Relaxed surfaces of LaCuO2 (R-3m)

Miller indices refer to the conventional cell with roughly a = 3.9 Å, c = 17.0 Å. A slab's termination, or an adsorbate's site, needn't be the most stable one. Unless it was free, the lattice is the bulk crystal's, which may come from another functional.

A (01-12) slab with CO added as an adsorbate (CCu6La6O13), relaxed in r2SCAN with the first 14 atoms held:
26
Lattice="3.8525 6.0533 0 -3.8525 6.0533 0 0 0 23.1648" pbc="T T F"
O 0 0.066 6.787
O 0 6.119 6.787
La -1.926 4.925 7.306
La 1.926 4.925 7.306
Cu 0 1.754 7.369
Cu 0 7.807 7.369
O 0 3.466 7.902
O 0 9.519 7.902
O -1.926 4.963 9.658
O 1.926 4.963 9.658
La 0 3.602 10.332
Cu -1.926 6.628 10.332
Cu 1.926 6.628 10.332
La 0 9.655 10.332
O -1.926 8.292 11.009
O 1.926 8.293 11.02
O 0.019 3.753 12.751
O -0.019 9.806 12.752
Cu -0.043 5.448 13.339
Cu 0.039 11.503 13.334
La -1.926 8.349 13.361
La 1.926 8.385 13.399
O 0.002 1.097 13.883
O -0.002 7.15 13.884
C -1.911 4.722 15.228
O -1.913 5.443 16.106

A (01-12) slab with CO added as an adsorbate (CCu6La6O13), relaxed in r2SCAN with the first 14 atoms held:
26
Lattice="3.8525 6.0533 0 -3.8525 6.0533 0 0 0 23.1648" pbc="T T F"
O 0 0.066 6.787
O 0 6.119 6.787
La -1.926 4.925 7.306
La 1.926 4.925 7.306
Cu 0 1.754 7.369
Cu 0 7.807 7.369
O 0 3.466 7.902
O 0 9.519 7.902
O -1.926 4.963 9.658
O 1.926 4.963 9.658
La 0 3.602 10.332
Cu -1.926 6.628 10.332
Cu 1.926 6.628 10.332
La 0 9.655 10.332
O -1.929 8.297 10.996
O 1.932 8.292 10.98
O 0.016 9.803 12.74
O -0.036 3.687 12.78
Cu -0.134 5.396 13.32
La 1.941 8.207 13.32
La -1.924 8.347 13.336
O 0.042 0.907 13.618
Cu -3.173 5.185 13.861
O -0.042 7.092 13.871
C -2.119 4.913 15.28
O -1.641 4.91 16.326

A (01-12) slab with CO added as an adsorbate (CCu6La6O13), relaxed in HSE06+D4 with the first 14 atoms held:
26
Lattice="3.8525 6.0533 0 -3.8525 6.0533 0 0 0 23.1648" pbc="T T F"
O 0 0.066 6.787
O 0 6.119 6.787
La -1.926 4.925 7.306
La 1.926 4.925 7.306
Cu 0 1.754 7.369
Cu 0 7.807 7.369
O 0 3.466 7.902
O 0 9.519 7.902
O -1.926 4.963 9.658
O 1.926 4.963 9.658
La 0 3.602 10.332
Cu -1.926 6.628 10.332
Cu 1.926 6.628 10.332
La 0 9.655 10.332
O -1.926 8.305 10.999
O 1.926 8.309 11.003
O 0.017 3.786 12.722
O -0.017 9.839 12.722
Cu 0.007 5.498 13.274
La -1.926 8.38 13.319
La 1.926 8.404 13.349
Cu -0.007 11.552 13.274
O -0.001 1.146 13.84
O 0.001 7.199 13.839
C -1.924 4.526 15.542
O -1.924 5.302 16.353
